Relaxed surfaces of Ag7SeS3 (Cm)

Miller indices refer to the conventional cell with roughly a = 9.1 Å, b = 8.1 Å, c = 7.5 Å, beta = 122.5°. A slab's termination, or an adsorbate's site, needn't be the most stable one. Unless it was free, the lattice is the bulk crystal's, which may come from another functional.

A (10-1) slab (21 Ag, 9 S and 3 Se atoms), relaxed in r2SCAN with the first 11 atoms held:
33
Lattice="8.0519 0 0 0 8.0397 0 0 0 23.4502" pbc="T T F"
Ag 7.307 1.704 10.714
Ag 7.307 6.335 10.714
Ag 1.696 0 10.812
S 3.783 1.956 11.864
Ag 5.24 4.02 11.869
S 3.783 6.083 11.864
S 7.757 4.02 11.962
Ag 5.31 0 12.12
Se 7.851 0 12.648
Ag 1.482 2.31 12.737
Ag 1.482 5.73 12.737
S 5.817 2.564 7.476
Ag 6.181 0.289 7.993
Ag 4.051 4.294 8.01
Ag 0.476 6.788 8.133
S 2.447 0.088 8.161
Ag 7.697 3.698 8.435
S 6.232 5.974 8.39
Ag 1.938 2.251 8.894
Se 1.861 4.708 9.195
Ag 4.12 6.953 9.534
Ag 4.748 2.137 9.643
Ag 6.89 4.034 14.217
Ag 4.62 2.107 14.325
Ag 4.604 6.017 14.286
S 1.388 2.062 15.309
S 1.356 6.054 15.319
Ag 2.753 0.03 15.42
Ag 2.758 4.07 15.55
Ag 7.128 1.46 15.605
Ag 7.084 6.59 15.643
S 5.153 0.044 15.916
Se 5.272 4.091 16.124

A (10-1) slab with H added as an adsorbate (21 Ag, 1 H, 9 S and 3 Se atoms), relaxed in r2SCAN with the first 22 atoms held:
34
Lattice="0 8.0397 0 -8.0519 0 0 0 0 23.4502" pbc="T T F"
S -2.235 2.564 6.226
Ag -1.871 0.289 6.743
Ag -4.001 4.294 6.76
S -5.605 0.088 6.911
Ag -7.576 6.788 6.883
S -1.82 5.974 7.14
Ag -0.355 3.698 7.185
Ag -6.114 2.251 7.644
Se -6.191 4.708 7.945
Ag -3.932 6.953 8.284
Ag -3.303 2.137 8.393
Ag -0.745 1.704 9.464
Ag -0.745 6.335 9.464
Ag -6.356 0 9.562
S -4.269 1.956 10.614
Ag -2.812 4.02 10.619
S -4.269 6.083 10.614
S -0.295 4.02 10.712
Ag -2.742 0 10.87
Se -0.201 0 11.398
Ag -6.57 2.31 11.487
Ag -6.57 5.73 11.487
Ag -1.216 4.119 12.978
Ag -3.652 6.36 13.032
Ag -3.595 2.329 13.076
Ag -5.505 4.378 14
S -6.958 2.401 14.055
Ag -1.11 1.488 14.223
Ag -5.496 0.481 14.28
Ag -1.282 6.578 14.606
S -3.109 0.235 14.702
S -6.893 6.434 14.66
Se -2.982 4.357 14.78
H -6.64 6.198 15.962

A (10-1) slab with H added as an adsorbate (21 Ag, 1 H, 9 S and 3 Se atoms), relaxed in r2SCAN with the first 22 atoms held:
34
Lattice="0 8.0397 0 -8.0519 0 0 0 0 23.4502" pbc="T T F"
Se -2.78 4.091 6.076
S -2.899 0.044 6.285
Ag -0.924 1.46 6.595
Ag -0.968 6.59 6.557
Ag -5.294 4.07 6.651
Ag -5.299 0.03 6.78
S -6.663 2.062 6.891
S -6.696 6.054 6.881
Ag -3.432 2.107 7.875
Ag -3.448 6.017 7.914
Ag -1.162 4.034 7.984
Ag -6.57 2.31 9.464
Ag -6.57 5.73 9.464
Se -0.201 0 9.552
Ag -2.742 0 10.081
S -0.295 4.02 10.239
S -4.269 1.956 10.336
Ag -2.812 4.02 10.331
S -4.269 6.083 10.336
Ag -6.356 0 11.388
Ag -0.745 1.704 11.487
Ag -0.745 6.335 11.487
Ag -3.332 2.175 12.556
Ag -3.341 6.078 12.557
Se -6.425 4.748 13.09
Ag -6.218 2.283 13.261
Ag -0.62 3.613 13.635
S -6.434 0.039 13.982
H -5.219 7.542 14.227
Ag -0.181 6.333 14.276
Ag -4.354 4.094 14.422
Ag -2.477 0.245 14.586
S -2.439 2.555 14.778
S -2.526 5.982 14.811

A (10-1) slab with H added as an adsorbate (21 Ag, 1 H, 9 S and 3 Se atoms), relaxed in r2SCAN with the first 22 atoms held:
34
Lattice="0 8.0397 0 -8.0519 0 0 0 0 23.4502" pbc="T T F"
Se -2.78 4.091 6.076
S -2.899 0.044 6.285
Ag -0.924 1.46 6.595
Ag -0.968 6.59 6.557
Ag -5.294 4.07 6.651
Ag -5.299 0.03 6.78
S -6.663 2.062 6.891
S -6.696 6.054 6.881
Ag -3.432 2.107 7.875
Ag -3.448 6.017 7.914
Ag -1.162 4.034 7.984
Ag -6.57 2.31 9.464
Ag -6.57 5.73 9.464
Se -0.201 0 9.552
Ag -2.742 0 10.081
S -0.295 4.02 10.239
S -4.269 1.956 10.336
Ag -2.812 4.02 10.331
S -4.269 6.083 10.336
Ag -6.356 0 11.388
Ag -0.745 1.704 11.487
Ag -0.745 6.335 11.487
Ag -5.05 3.547 12.134
Ag -3.351 1.072 12.671
Ag -3.383 5.898 12.674
Ag -6.952 6.347 13.715
S -5.436 0.231 13.781
Ag -7.307 3.309 13.845
S -1.21 5.369 13.867
H -6.135 1.384 13.975
S -1.209 1.94 13.988
Ag -1.341 7.671 14.107
Ag -3.067 3.392 14.3
Se -5.24 4.529 14.559

A (10-1) slab (21 Ag, 9 S and 3 Se atoms), relaxed in r2SCAN with the first 22 atoms held:
33
Lattice="0 8.0397 0 -8.0519 0 0 0 0 23.4502" pbc="T T F"
S -2.235 2.564 6.226
Ag -1.871 0.289 6.743
Ag -4.001 4.294 6.76
S -5.605 0.088 6.911
Ag -7.576 6.788 6.883
S -1.82 5.974 7.14
Ag -0.355 3.698 7.185
Ag -6.114 2.251 7.644
Se -6.191 4.708 7.945
Ag -3.932 6.953 8.284
Ag -3.303 2.137 8.393
Ag -0.745 1.704 9.464
Ag -0.745 6.335 9.464
Ag -6.356 0 9.562
S -4.269 1.956 10.614
Ag -2.812 4.02 10.619
S -4.269 6.083 10.614
S -0.295 4.02 10.712
Ag -2.742 0 10.87
Se -0.201 0 11.398
Ag -6.57 2.31 11.487
Ag -6.57 5.73 11.487
Ag -1.157 4.025 12.967
Ag -3.452 6.029 13.034
Ag -3.431 2.112 13.065
S -6.665 2.067 14.061
S -6.699 6.07 14.069
Ag -5.298 0.04 14.178
Ag -0.922 1.448 14.334
Ag -5.295 4.08 14.303
Ag -0.98 6.576 14.405
S -2.902 0.051 14.663
Se -2.777 4.107 14.875

A (31-1) slab (28 Ag, 12 S and 4 Se atoms), relaxed in r2SCAN with the first 23 atoms held:
44
Lattice="7.4933 0 0 0.7109 10.9355 0 0 0 25.4184" pbc="T T F"
S 1.39 4.443 5.72
Ag 0.708 2.18 5.987
S 8.108 10.882 6.1
Ag 3.188 3.49 7.04
Ag 6.809 4.382 7.247
Se 6.709 7.154 7.336
Ag 6.118 10.808 7.425
Ag 2.524 10.598 7.463
Ag 1.748 5.838 7.723
S 5.114 2.973 8.382
Ag 7.291 1.657 8.637
Ag 7.908 9.121 8.705
Ag 4.657 7.546 8.885
S 4.372 10.066 8.879
Ag 7.365 6.552 9.758
S 2.879 6.064 9.851
Se 1.871 2.591 10.057
Ag 5.011 4.74 10.141
Ag 2.207 10.932 10.325
Ag 4.333 1.169 10.363
S 0.78 9.077 11.202
Ag 3.021 8.002 11.417
Ag 7.161 2.621 11.501
S 6.741 5.301 11.888
Ag 1.822 4.79 11.962
Ag 2.417 1.778 12.467
S 5.38 1.321 12.62
Ag 0.075 0.063 12.924
Se 4.968 8.571 13
Ag 4.44 6.062 13.312
Ag 7.473 7.291 13.303
S 3.287 3.959 13.934
Ag 5.904 3.32 14.082
Ag 2.86 8.439 14.421
S 2.094 0.391 14.541
Ag 1.821 5.64 14.885
Ag 4.627 0.669 14.982
Ag 1.288 2.668 15.131
Ag 6.047 8.916 15.328
S 0.893 7.757 15.654
Ag 0.978 10.447 15.891
Se 7.128 4.383 16.07
Ag 6.565 1.978 16.636
S 6.346 10.727 17.094

A (31-1) slab with H added as an adsorbate (28 Ag, 1 H, 12 S and 4 Se atoms), relaxed in r2SCAN with the first 23 atoms held:
45
Lattice="7.4933 0 0 0.7109 10.9355 0 0 0 25.4184" pbc="T T F"
S 6.383 10.785 5.845
Ag 6.646 2.032 6.315
Se 7.19 4.451 6.906
Ag 1.008 10.491 7.026
S 0.954 7.848 7.401
Ag 6.102 9.021 7.721
Ag 1.387 2.768 7.79
Ag 4.594 0.765 7.884
Ag 1.892 5.739 8.121
S 2.105 0.449 8.356
Ag 2.972 8.492 8.608
Ag 5.946 3.32 8.848
S 3.404 4.103 9.047
Ag 4.677 6.187 9.818
Ag 7.513 7.36 9.779
Ag 8.191 10.931 10.002
Se 5.051 8.782 10.086
S 5.348 1.32 10.291
Ag 2.342 1.808 10.385
Ag 1.855 4.726 10.96
S 6.82 5.249 11.102
Ag 7.161 2.621 11.417
Ag 3.021 8.002 11.501
S 0.803 9.047 11.745
Ag 4.305 0.857 12.501
Ag 1.474 -0.001 12.552
Ag 4.922 4.591 12.615
Se 1.828 2.594 12.895
S 2.931 6.061 13.077
Ag 7.173 6.548 13.167
S 4.309 9.962 14.116
Ag 7.744 9.11 14.165
Ag 4.662 7.401 14.256
Ag 7.367 1.681 14.372
S 5.092 2.812 14.434
Ag 1.622 6.022 15.144
Ag 6.118 4.847 15.25
Ag 2.43 10.581 15.446
Ag 3.074 3.542 15.55
Ag 6.04 10.929 15.464
Se 6.841 7.205 15.823
S 7.331 0.157 16.794
Ag 0.784 2.316 17.02
S 1.7 4.494 17.371
H 2.767 4.281 18.169

A (31-1) slab with H added as an adsorbate (28 Ag, 1 H, 12 S and 4 Se atoms), relaxed in r2SCAN with the first 23 atoms held:
45
Lattice="7.4933 0 0 0.7109 10.9355 0 0 0 25.4184" pbc="T T F"
S 1.39 4.443 5.72
Ag 0.708 2.18 5.987
S 8.108 10.882 6.1
Ag 3.188 3.49 7.04
Ag 6.809 4.382 7.247
Se 6.709 7.154 7.336
Ag 6.118 10.808 7.425
Ag 2.524 10.598 7.463
Ag 1.748 5.838 7.723
S 5.114 2.973 8.382
Ag 7.291 1.657 8.637
Ag 7.908 9.121 8.705
Ag 4.657 7.546 8.885
S 4.372 10.066 8.879
Ag 7.365 6.552 9.758
S 2.879 6.064 9.851
Se 1.871 2.591 10.057
Ag 5.011 4.74 10.141
Ag 2.207 10.932 10.325
Ag 4.333 1.169 10.363
S 0.78 9.077 11.202
Ag 3.021 8.002 11.417
Ag 7.161 2.621 11.501
S 6.935 5.196 11.81
Ag 2.176 4.737 11.903
S 5.358 1.313 12.569
Ag 2.34 1.86 12.602
Ag 0.017 0.048 12.943
Ag 4.861 5.323 13.101
Ag 7.483 7.392 13.193
Se 4.835 8.185 13.22
S 2.904 4.13 14.182
Ag 5.072 10.663 14.245
Ag 2.842 6.835 14.252
Ag 5.168 2.807 14.529
S 1.913 0.379 14.642
Ag 1.597 9.211 15.063
Ag 0.575 4.538 15.239
Ag 6.218 8.497 15.631
Ag 0.355 1.807 15.71
S 0.754 7.048 15.668
Ag 5.312 1.008 16.791
Se 6.234 3.388 16.775
S 5.067 9.818 17.339
H 6.002 9.548 18.271

A (31-1) slab (28 Ag, 12 S and 4 Se atoms), relaxed in r2SCAN with the first 23 atoms held:
44
Lattice="7.4933 0 0 0.7109 10.9355 0 0 0 25.4184" pbc="T T F"
S 6.383 10.785 5.845
Ag 6.646 2.032 6.315
Se 7.19 4.451 6.906
Ag 1.008 10.491 7.026
S 0.954 7.848 7.401
Ag 6.102 9.021 7.721
Ag 1.387 2.768 7.79
Ag 4.594 0.765 7.884
Ag 1.892 5.739 8.121
S 2.105 0.449 8.356
Ag 2.972 8.492 8.608
Ag 5.946 3.32 8.848
S 3.404 4.103 9.047
Ag 4.677 6.187 9.818
Ag 7.513 7.36 9.779
Ag 8.191 10.931 10.002
Se 5.051 8.782 10.086
S 5.348 1.32 10.291
Ag 2.342 1.808 10.385
Ag 1.855 4.726 10.96
S 6.82 5.249 11.102
Ag 7.161 2.621 11.417
Ag 3.021 8.002 11.501
S 0.828 9.053 11.72
Ag 2.209 10.933 12.521
Ag 4.398 1.206 12.621
Ag 4.934 4.518 12.74
Se 1.815 2.565 12.903
S 2.971 6.067 13.044
Ag 7.101 6.273 13.289
S 4.353 10.06 14.029
Ag 4.631 7.564 14.118
Ag 7.865 8.907 14.136
Ag 7.273 1.559 14.308
S 5.105 2.906 14.612
Ag 1.761 5.816 15.13
Ag 2.464 10.523 15.41
Ag 6.145 10.666 15.489
Ag 6.805 4.34 15.678
Se 6.699 7.121 15.662
Ag 3.148 3.454 15.876
S 8.106 10.857 16.834
Ag 0.692 2.161 16.945
S 1.368 4.442 17.173

A (31-1) slab with CO2H added as an adsorbate (28 Ag, 1 C, 1 H, 2 O, 12 S and 4 Se atoms), relaxed in r2SCAN with the first 23 atoms held:
48
Lattice="7.4933 0 0 0.7109 10.9355 0 0 0 25.4184" pbc="T T F"
S 6.383 10.785 5.845
Ag 6.646 2.032 6.315
Se 7.19 4.451 6.906
Ag 1.008 10.491 7.026
S 0.954 7.848 7.401
Ag 6.102 9.021 7.721
Ag 1.387 2.768 7.79
Ag 4.594 0.765 7.884
Ag 1.892 5.739 8.121
S 2.105 0.449 8.356
Ag 2.972 8.492 8.608
Ag 5.946 3.32 8.848
S 3.404 4.103 9.047
Ag 4.677 6.187 9.818
Ag 7.513 7.36 9.779
Ag 8.191 10.931 10.002
Se 5.051 8.782 10.086
S 5.348 1.32 10.291
Ag 2.342 1.808 10.385
Ag 1.855 4.726 10.96
S 6.82 5.249 11.102
Ag 7.161 2.621 11.417
Ag 3.021 8.002 11.501
S 0.822 9.062 11.728
Ag 2.346 10.867 12.538
Ag 4.356 1.328 12.563
Ag 5.001 4.326 12.731
Se 1.809 2.573 12.915
S 3.094 5.976 13.04
Ag 6.801 6.657 13.123
Ag 4.36 7.79 14.095
S 4.602 10.225 14.126
Ag 8.058 9.029 14.196
Ag 7.47 1.367 14.379
S 5.322 2.683 14.671
Ag 1.483 6.213 14.837
Ag 6.16 4.848 15.32
Ag 2.691 10.481 15.512
Se 6.721 7.279 15.737
Ag 6.348 10.653 15.725
Ag 3.299 3.271 15.772
S 1.358 4.254 16.78
S 0.871 10.618 17.017
Ag 0.891 1.929 17.06
H 0.832 6.485 17.82
C 1.912 5.001 18.373
O 1.412 6.221 18.558
O 2.633 4.452 19.143

A (31-1) slab with CO2H added as an adsorbate (28 Ag, 1 C, 1 H, 2 O, 12 S and 4 Se atoms), relaxed in r2SCAN with the first 23 atoms held:
48
Lattice="7.4933 0 0 0.7109 10.9355 0 0 0 25.4184" pbc="T T F"
S 1.39 4.443 5.72
Ag 0.708 2.18 5.987
S 8.108 10.882 6.1
Ag 3.188 3.49 7.04
Ag 6.809 4.382 7.247
Se 6.709 7.154 7.336
Ag 6.118 10.808 7.425
Ag 2.524 10.598 7.463
Ag 1.748 5.838 7.723
S 5.114 2.973 8.382
Ag 7.291 1.657 8.637
Ag 7.908 9.121 8.705
Ag 4.657 7.546 8.885
S 4.372 10.066 8.879
Ag 7.365 6.552 9.758
S 2.879 6.064 9.851
Se 1.871 2.591 10.057
Ag 5.011 4.74 10.141
Ag 2.207 10.932 10.325
Ag 4.333 1.169 10.363
S 0.78 9.077 11.202
Ag 3.021 8.002 11.417
Ag 7.161 2.621 11.501
S 6.832 5.276 11.851
Ag 1.91 4.892 12.003
Ag 6.219 7.613 12.223
Ag 2.329 1.906 12.489
S 5.274 1.486 12.642
Ag 7.463 0.071 12.866
Se 4.509 9.127 13.327
Ag 3.952 6.652 13.844
Ag 5.574 3.636 13.9
S 3.039 4.403 14.176
Ag 2.244 9.036 14.566
S 1.786 0.896 14.672
Ag 4.352 1.045 15.017
Ag 0.765 3.134 15.113
Ag 1.47 5.989 15.152
Ag 5.821 9.326 15.554
Ag 7.262 0.363 15.846
Se 6.554 4.914 15.902
S 7.98 8.08 15.987
Ag 5.93 2.654 16.794
S 5.284 0.34 17.267
C 1.295 8.2 17.637
O 2.224 7.498 17.904
H 7.533 9.603 18.065
O 0.761 9.076 18.47

A (31-1) slab with CO2H added as an adsorbate (28 Ag, 1 C, 1 H, 2 O, 12 S and 4 Se atoms), relaxed in r2SCAN with the first 23 atoms held:
48
Lattice="7.4933 0 0 0.7109 10.9355 0 0 0 25.4184" pbc="T T F"
S 6.383 10.785 5.845
Ag 6.646 2.032 6.315
Se 7.19 4.451 6.906
Ag 1.008 10.491 7.026
S 0.954 7.848 7.401
Ag 6.102 9.021 7.721
Ag 1.387 2.768 7.79
Ag 4.594 0.765 7.884
Ag 1.892 5.739 8.121
S 2.105 0.449 8.356
Ag 2.972 8.492 8.608
Ag 5.946 3.32 8.848
S 3.404 4.103 9.047
Ag 4.677 6.187 9.818
Ag 7.513 7.36 9.779
Ag 8.191 10.931 10.002
Se 5.051 8.782 10.086
S 5.348 1.32 10.291
Ag 2.342 1.808 10.385
Ag 1.855 4.726 10.96
S 6.82 5.249 11.102
Ag 7.161 2.621 11.417
Ag 3.021 8.002 11.501
S 0.795 9.03 11.7
Ag 1.436 0.004 12.494
Ag 4.426 1.104 12.671
Ag 4.924 4.679 12.651
Se 1.799 2.54 12.923
S 2.915 6.086 13.055
Ag 7.263 6.221 13.296
S 4.24 9.884 13.871
Ag 7.572 8.999 14.075
Ag 4.775 7.418 14.156
Ag 7.248 1.511 14.401
S 5.133 3.019 14.471
Ag 1.882 5.558 15.158
Ag 2.382 10.364 15.298
Ag 5.869 10.73 15.433
Se 6.871 6.97 15.679
Ag 6.888 4.134 15.771
Ag 3.203 3.245 15.963
S 7.963 10.812 16.619
O 3.654 1.115 16.904
Ag 0.718 2.046 17.119
S 1.366 4.37 17.192
C 3.262 0.835 18.08
O 2.199 1.19 18.615
H 3.939 0.204 18.684

A (31-1) slab with CO2H added as an adsorbate (28 Ag, 1 C, 1 H, 2 O, 12 S and 4 Se atoms), relaxed in r2SCAN with the first 23 atoms held:
48
Lattice="7.4933 0 0 0.7109 10.9355 0 0 0 25.4184" pbc="T T F"
S 6.383 10.785 5.845
Ag 6.646 2.032 6.315
Se 7.19 4.451 6.906
Ag 1.008 10.491 7.026
S 0.954 7.848 7.401
Ag 6.102 9.021 7.721
Ag 1.387 2.768 7.79
Ag 4.594 0.765 7.884
Ag 1.892 5.739 8.121
S 2.105 0.449 8.356
Ag 2.972 8.492 8.608
Ag 5.946 3.32 8.848
S 3.404 4.103 9.047
Ag 4.677 6.187 9.818
Ag 7.513 7.36 9.779
Ag 8.191 10.931 10.002
Se 5.051 8.782 10.086
S 5.348 1.32 10.291
Ag 2.342 1.808 10.385
Ag 1.855 4.726 10.96
S 6.82 5.249 11.102
Ag 7.161 2.621 11.417
Ag 3.021 8.002 11.501
S 0.799 9.032 11.789
Ag 4.194 1.251 12.503
Ag 1.223 0.099 12.623
Ag 4.772 4.852 12.551
Se 1.778 2.56 12.915
S 2.752 6.147 13.12
Ag 7.199 6.32 13.281
S 4.714 10.109 13.987
Ag 4.614 7.524 14.106
Ag 7.769 8.995 14.244
S 5.129 3.085 14.337
Ag 5.884 0.846 14.974
Ag 2.706 10.215 15.297
Ag 1.724 5.941 15.451
Ag 3.113 3.412 15.57
Ag 6.897 4.104 15.619
Se 6.631 6.795 15.712
O 3.088 7.642 16.336
Ag 5.589 9.369 16.306
S 8.074 10.387 16.436
Ag 0.651 1.738 16.459
S 1.352 3.954 17.078
C 3.44 7.794 17.543
O 4.373 8.521 17.948
H 2.87 7.246 18.313

A (31-1) slab with Cl added as an adsorbate (28 Ag, 1 Cl, 12 S and 4 Se atoms), relaxed in r2SCAN with the first 23 atoms held:
45
Lattice="7.4933 0 0 0.7109 10.9355 0 0 0 25.4184" pbc="T T F"
S 6.383 10.785 5.845
Ag 6.646 2.032 6.315
Se 7.19 4.451 6.906
Ag 1.008 10.491 7.026
S 0.954 7.848 7.401
Ag 6.102 9.021 7.721
Ag 1.387 2.768 7.79
Ag 4.594 0.765 7.884
Ag 1.892 5.739 8.121
S 2.105 0.449 8.356
Ag 2.972 8.492 8.608
Ag 5.946 3.32 8.848
S 3.404 4.103 9.047
Ag 4.677 6.187 9.818
Ag 7.513 7.36 9.779
Ag 8.191 10.931 10.002
Se 5.051 8.782 10.086
S 5.348 1.32 10.291
Ag 2.342 1.808 10.385
Ag 1.855 4.726 10.96
S 6.82 5.249 11.102
Ag 7.161 2.621 11.417
Ag 3.021 8.002 11.501
S 0.775 9.015 11.751
Ag 1.428 0 12.516
Ag 4.462 1.173 12.684
Ag 4.988 4.803 12.695
Se 1.795 2.545 12.912
S 2.899 6.09 13.07
Ag 7.334 6.494 13.179
S 4.286 9.909 13.768
Ag 4.754 7.464 14.138
Ag 7.681 9.248 14.216
Ag 7.16 1.503 14.313
S 5.104 3.087 14.46
Ag 1.817 5.589 15.161
Ag 2.53 10.435 15.337
Ag 5.748 10.827 15.496
Se 6.837 6.992 15.622
Ag 6.836 4.204 15.779
Ag 3.251 3.356 16.029
S 7.968 10.796 16.528
Ag 0.742 2.042 16.936
S 1.331 4.388 17.205
Cl 3.386 1.055 17.286

A (31-1) slab with Cl added as an adsorbate (28 Ag, 1 Cl, 12 S and 4 Se atoms), relaxed in r2SCAN with the first 23 atoms held:
45
Lattice="7.4933 0 0 0.7109 10.9355 0 0 0 25.4184" pbc="T T F"
S 6.383 10.785 5.845
Ag 6.646 2.032 6.315
Se 7.19 4.451 6.906
Ag 1.008 10.491 7.026
S 0.954 7.848 7.401
Ag 6.102 9.021 7.721
Ag 1.387 2.768 7.79
Ag 4.594 0.765 7.884
Ag 1.892 5.739 8.121
S 2.105 0.449 8.356
Ag 2.972 8.492 8.608
Ag 5.946 3.32 8.848
S 3.404 4.103 9.047
Ag 4.677 6.187 9.818
Ag 7.513 7.36 9.779
Ag 8.191 10.931 10.002
Se 5.051 8.782 10.086
S 5.348 1.32 10.291
Ag 2.342 1.808 10.385
Ag 1.855 4.726 10.96
S 6.82 5.249 11.102
Ag 7.161 2.621 11.417
Ag 3.021 8.002 11.501
S 0.78 9.031 11.777
Ag 2.194 10.924 12.534
Ag 4.368 1.182 12.601
Ag 5.079 4.854 12.747
Se 1.758 2.541 12.918
S 2.956 6.085 13.107
Ag 7.437 6.713 13.08
S 4.557 9.981 13.955
Ag 4.796 7.49 14.143
Ag 7.03 1.487 14.227
Ag 7.491 9.459 14.169
S 4.992 3.059 14.424
Ag 1.769 5.44 15.112
Ag 2.6 10.376 15.305
Se 6.893 6.88 15.58
Ag 6.714 4.202 15.732
Ag 4.575 0.281 15.931
Ag 3.262 3.319 16.168
S 7.972 10.693 16.341
Ag 0.637 1.955 16.8
S 1.23 4.265 17.164
Cl 4.292 1.727 17.865
